Relaxed structures: P4/mmm TiAl(110) on F-43m BeSe(110)

6 cells of TiAl(110) on 5 of BeSe(110), with [2-21] along [1-11]; the film is strained by +1.0% and −3.8% in the plane and +1.6% along its normal. The learned potential PET-MAD placed the film on the substrate, for up to three pairs of terminations. DFT then relaxed up to 6 Å on each side of the interface, with the rest of the substrate held and the rest of the film rigid, and the same atoms of each slab alone.

The interface (36 Al, 50 Be, 50 Se and 36 Ti atoms), relaxed in r2SCAN+rVV10:
172
Lattice="-7.291 5.1555 0 -3.6455 -10.311 0 0 0 43.2" pbc="T T F"
Se -3.643 -9.103 7.248
Se -7.289 -3.948 7.248
Se -3.643 -3.948 7.248
Se -7.289 1.208 7.248
Se -3.643 1.208 7.248
Be -5.466 -8.102 7.795
Be -9.112 -2.946 7.795
Be -5.466 -2.946 7.795
Be -1.821 -2.946 7.795
Be -5.466 2.209 7.795
Be -3.643 -10.3 9.126
Be -7.288 -5.144 9.126
Be -3.643 -5.144 9.126
Be -7.288 0.011 9.126
Be -3.643 0.011 9.126
Se -9.112 -6.44 9.188
Se -5.467 -6.44 9.188
Se -9.112 -1.284 9.188
Se -5.467 -1.284 9.188
Se -1.821 -1.284 9.188
Se -3.645 -9.031 10.995
Be -5.467 -7.738 11.017
Se -7.29 -3.875 10.995
Se -3.645 -3.875 10.995
Be -9.112 -2.582 11.017
Be -5.467 -2.582 11.017
Be -1.821 -2.582 11.017
Se -7.29 1.28 10.995
Se -3.645 1.28 10.995
Be -5.467 2.573 11.017
Se -5.468 -6.444 12.816
Be -7.291 -5.155 12.816
Be -3.646 -5.156 12.816
Se -9.114 -1.289 12.816
Se -5.468 -1.289 12.816
Se -1.823 -1.289 12.816
Be -7.291 0 12.816
Be -3.646 0 12.816
Be 0 0 12.816
Se -5.468 3.867 12.816
Se -3.646 -9.022 14.639
Be -5.468 -7.733 14.639
Se -7.291 -3.867 14.639
Se -3.646 -3.867 14.639
Be -9.114 -2.578 14.639
Be -5.468 -2.578 14.639
Be -1.823 -2.578 14.639
Se -7.291 1.289 14.639
Se -3.646 1.289 14.639
Be -5.468 2.578 14.639
Se -5.468 -6.444 16.462
Be -7.291 -5.155 16.462
Be -3.646 -5.156 16.462
Se -9.114 -1.289 16.462
Se -5.468 -1.289 16.462
Se -1.823 -1.289 16.462
Be -7.291 0 16.462
Be -3.646 0 16.462
Be 0 0 16.462
Se -5.468 3.867 16.462
Se -3.646 -9.022 18.285
Be -5.468 -7.733 18.285
Se -7.291 -3.867 18.285
Se -3.646 -3.867 18.285
Be -9.114 -2.578 18.285
Be -5.468 -2.578 18.285
Be -1.823 -2.578 18.285
Se -7.291 1.289 18.285
Se -3.646 1.289 18.285
Be -5.468 2.578 18.285
Se -5.468 -1.246 20.048
Se -5.466 -6.447 20.131
Be -7.301 -5.173 20.105
Be -3.637 -5.179 20.056
Be -10.929 -5.137 20.12
Se -9.104 -1.279 20.087
Se -1.813 -1.248 20.084
Be -7.293 0.028 20.128
Be -3.637 0.045 20.145
Se -5.475 3.861 20.116
Se -3.619 -3.788 21.773
Be -5.487 -2.611 21.768
Se -7.312 -3.85 21.904
Be -9.144 -2.577 21.877
Be -1.787 -2.544 21.86
Be -5.45 2.56 21.933
Se -3.645 -9.004 21.956
Be -5.444 -7.705 21.99
Se -7.294 1.312 21.993
Se -3.626 1.326 22.013
Se -5.485 -1.324 23.479
Be -3.542 -4.91 23.562
Se -9.182 -1.316 23.718
Se -1.795 -1.224 23.697
Se -9.075 -6.445 23.77
Se -5.41 -6.285 23.833
Be -10.887 -5.041 23.844
Be -7.28 -4.946 23.811
Be -7.273 -0.055 23.819
Be -3.765 -0.027 23.848
Ti -7.277 -6.504 25.908
Ti -9.124 -3.034 25.861
Al -2.746 -2.563 25.947
Ti -1.841 0.102 25.913
Ti -7.186 2.015 25.909
Ti -3.65 -5.133 25.962
Al -6.466 -3.916 26.03
Ti -5.488 -1.322 25.97
Al -4.429 1.145 26.048
Al -4.6 -7.667 26.058
Al -8.126 -0.46 26.115
Al -10.051 -5.589 26.155
Al -5.517 -5.731 27.946
Ti -4.556 -3.174 27.945
Al -7.297 -2.253 27.94
Al -3.615 -0.602 27.948
Al -5.42 2.898 27.943
Ti -6.357 -8.321 28.008
Ti -2.753 -6.619 27.975
Ti -8.246 -4.819 28.004
Al -1.807 -4.029 27.966
Ti -0.895 -1.476 27.964
Ti -6.326 0.355 28.029
Al -3.663 -9.177 28.051
Al -4.566 -7.451 29.983
Ti -7.292 -6.57 30.001
Al -10.022 -5.711 29.977
Ti -3.671 -4.879 29.98
Al -6.378 -3.992 29.961
Ti -9.097 -3.128 30.023
Al -2.73 -2.312 29.962
Ti -5.446 -1.417 29.985
Al -8.2 -0.549 29.967
Ti -1.841 0.266 30.02
Al -4.535 1.161 29.984
Ti -7.266 2.031 30.013
Al -3.644 -9.156 31.98
Ti -6.376 -8.296 31.978
Ti -2.731 -6.578 31.978
Al -5.467 -5.719 31.98
Ti -8.199 -4.859 31.978
Al -1.822 -4 31.98
Ti -4.553 -3.141 31.978
Al -7.29 -2.282 31.98
Ti -0.908 -1.422 31.978
Al -3.644 -0.563 31.98
Ti -6.376 0.296 31.978
Al -5.467 2.874 31.98
Al -4.556 -7.437 34.01
Ti -7.289 -6.579 33.982
Al -10.024 -5.718 34.01
Ti -3.644 -4.86 33.982
Al -6.379 -4 34.01
Ti -9.112 -3.142 33.982
Al -2.733 -2.281 34.01
Ti -5.467 -1.423 33.982
Al -8.201 -0.563 34.01
Ti -1.821 0.295 33.982
Al -4.556 1.156 34.01
Ti -7.289 2.014 33.982
Al -3.647 -9.154 35.966
Ti -6.379 -8.296 35.984
Ti -2.734 -6.578 35.984
Al -5.469 -5.717 35.966
Ti -8.202 -4.859 35.984
Al -1.824 -3.998 35.966
Ti -4.556 -3.141 35.984
Al -7.292 -2.28 35.966
Ti -0.911 -1.422 35.984
Al -3.647 -0.561 35.966
Ti -6.379 0.296 35.984
Al -5.469 2.876 35.966

The strained slab of P4/mmm TiAl(110) alone (36 Al and 36 Ti atoms), relaxed in r2SCAN+rVV10:
72
Lattice="-7.291 5.1555 0 -3.6455 -10.311 0 0 0 23.04" pbc="T T F"
Al -4.54 -7.374 6.52
Ti -7.274 -6.515 6.545
Al -10.008 -5.655 6.52
Ti -3.628 -4.796 6.544
Al -6.363 -3.937 6.52
Ti -9.098 -3.076 6.545
Al -2.717 -2.218 6.52
Ti -5.45 -1.36 6.545
Al -8.185 -0.499 6.52
Ti -1.807 0.36 6.545
Al -4.54 1.218 6.52
Ti -7.275 2.079 6.545
Al -3.628 -9.092 8.479
Ti -6.362 -8.234 8.535
Ti -2.716 -6.515 8.535
Al -5.451 -5.656 8.479
Ti -8.185 -4.797 8.535
Al -1.805 -3.937 8.479
Ti -4.54 -3.078 8.535
Al -7.273 -2.219 8.479
Ti -0.893 -1.359 8.535
Al -3.628 -0.501 8.479
Ti -6.362 0.359 8.535
Al -5.451 2.937 8.479
Al -4.538 -7.375 10.517
Ti -7.273 -6.516 10.534
Al -10.007 -5.657 10.517
Ti -3.627 -4.797 10.533
Al -6.361 -3.938 10.517
Ti -9.095 -3.079 10.534
Al -2.716 -2.22 10.517
Ti -5.45 -1.361 10.534
Al -8.184 -0.501 10.517
Ti -1.804 0.358 10.533
Al -4.538 1.217 10.517
Ti -7.272 2.077 10.534
Al -3.627 -9.095 12.514
Ti -6.36 -8.235 12.512
Ti -2.714 -6.516 12.512
Al -5.45 -5.657 12.514
Ti -8.182 -4.798 12.512
Al -1.805 -3.939 12.514
Ti -4.537 -3.08 12.512
Al -7.273 -2.22 12.514
Ti -0.891 -1.361 12.512
Al -3.628 -0.502 12.514
Ti -6.36 0.357 12.512
Al -5.45 2.935 12.514
Al -4.539 -7.376 14.544
Ti -7.273 -6.518 14.516
Al -10.007 -5.657 14.544
Ti -3.627 -4.799 14.516
Al -6.362 -3.939 14.544
Ti -9.095 -3.081 14.516
Al -2.716 -2.22 14.544
Ti -5.45 -1.362 14.516
Al -8.185 -0.502 14.544
Ti -1.804 0.356 14.516
Al -4.539 1.217 14.544
Ti -7.273 2.075 14.516
Al -3.63 -9.093 16.5
Ti -6.363 -8.235 16.518
Ti -2.717 -6.517 16.518
Al -5.453 -5.656 16.5
Ti -8.185 -4.798 16.518
Al -1.807 -3.937 16.5
Ti -4.54 -3.08 16.518
Al -7.275 -2.219 16.5
Ti -0.894 -1.361 16.518
Al -3.63 -0.5 16.5
Ti -6.363 0.357 16.518
Al -5.453 2.937 16.5
